Relaxed structures from a DFT study of H2O adsorbed on Mo(111)

They can include metastable forms and reference structures, such as a clean host or a free molecule. Learned potentials proposed many of the starting structures, and made any amorphous part.

A slab (H2Mo84O), relaxed in rev-vdW-DF2 with the first 42 atoms held:
87
Lattice="11.7814 0 0 -5.8907 10.203 0 0 0 25" pbc="T T F"
Mo 9.257 0.486 6
Mo 1.683 1.943 6
Mo 5.891 3.401 6
Mo -1.683 4.859 6
Mo 2.525 6.316 6
Mo 6.732 7.774 6
Mo -0.841 9.231 6
Mo 6.732 0.972 6.909
Mo -0.841 2.429 6.909
Mo 3.366 3.887 6.909
Mo 7.574 5.344 6.909
Mo 0 6.802 6.909
Mo 4.208 8.26 6.909
Mo -3.366 9.717 6.909
Mo 0 0 7.818
Mo 4.208 1.458 7.818
Mo 8.415 2.915 7.818
Mo 0.842 4.373 7.818
Mo 5.049 5.83 7.818
Mo -2.525 7.288 7.818
Mo 1.683 8.745 7.818
Mo 9.257 0.486 8.727
Mo 1.683 1.943 8.727
Mo 5.891 3.401 8.727
Mo -1.683 4.859 8.727
Mo 2.525 6.316 8.727
Mo 6.732 7.774 8.727
Mo -0.841 9.231 8.727
Mo 6.732 0.972 9.636
Mo -0.841 2.429 9.636
Mo 3.366 3.887 9.636
Mo 7.574 5.344 9.636
Mo 0 6.802 9.636
Mo 4.208 8.26 9.636
Mo -3.366 9.717 9.636
Mo 0 0 10.545
Mo 4.208 1.458 10.545
Mo 8.415 2.915 10.545
Mo 0.842 4.373 10.545
Mo 5.049 5.83 10.545
Mo -2.525 7.288 10.545
Mo 1.683 8.745 10.545
Mo 9.257 0.487 11.465
Mo 1.685 1.942 11.464
Mo 5.891 3.402 11.465
Mo -1.685 4.86 11.465
Mo 2.527 6.319 11.464
Mo 6.733 7.774 11.465
Mo -0.843 9.232 11.467
Mo 6.73 0.968 12.402
Mo -0.841 2.426 12.397
Mo 3.362 3.884 12.4
Mo 7.572 5.341 12.404
Mo -0.001 6.797 12.399
Mo 4.207 8.255 12.401
Mo -3.369 9.713 12.406
Mo 11.775 0.001 13.286
Mo 4.202 1.46 13.288
Mo 8.414 2.916 13.287
Mo 0.837 4.375 13.263
Mo 5.045 5.828 13.288
Mo -2.527 7.288 13.291
Mo 1.673 8.743 13.286
Mo 9.241 0.478 14.293
Mo 1.67 1.952 14.299
Mo 5.889 3.401 14.3
Mo -1.672 4.859 14.298
Mo 2.506 6.308 14.291
Mo 6.726 7.773 14.303
Mo -0.857 9.24 14.303
Mo 6.73 0.968 15.022
Mo -0.848 2.428 15.018
Mo 3.351 3.889 15.023
Mo 7.577 5.34 15.023
Mo -0.002 6.79 15.025
Mo 4.194 8.25 15.016
Mo -3.378 9.724 15.032
Mo 4.204 1.462 15.737
Mo 8.419 2.908 15.738
Mo 5.039 5.825 15.737
Mo -2.537 7.286 15.741
Mo 1.669 8.739 15.739
Mo 5.865 10.197 15.734
Mo 0.842 4.399 15.795
H 1.518 2.581 17.541
O 0.967 3.347 17.843
H 0.079 2.955 17.995
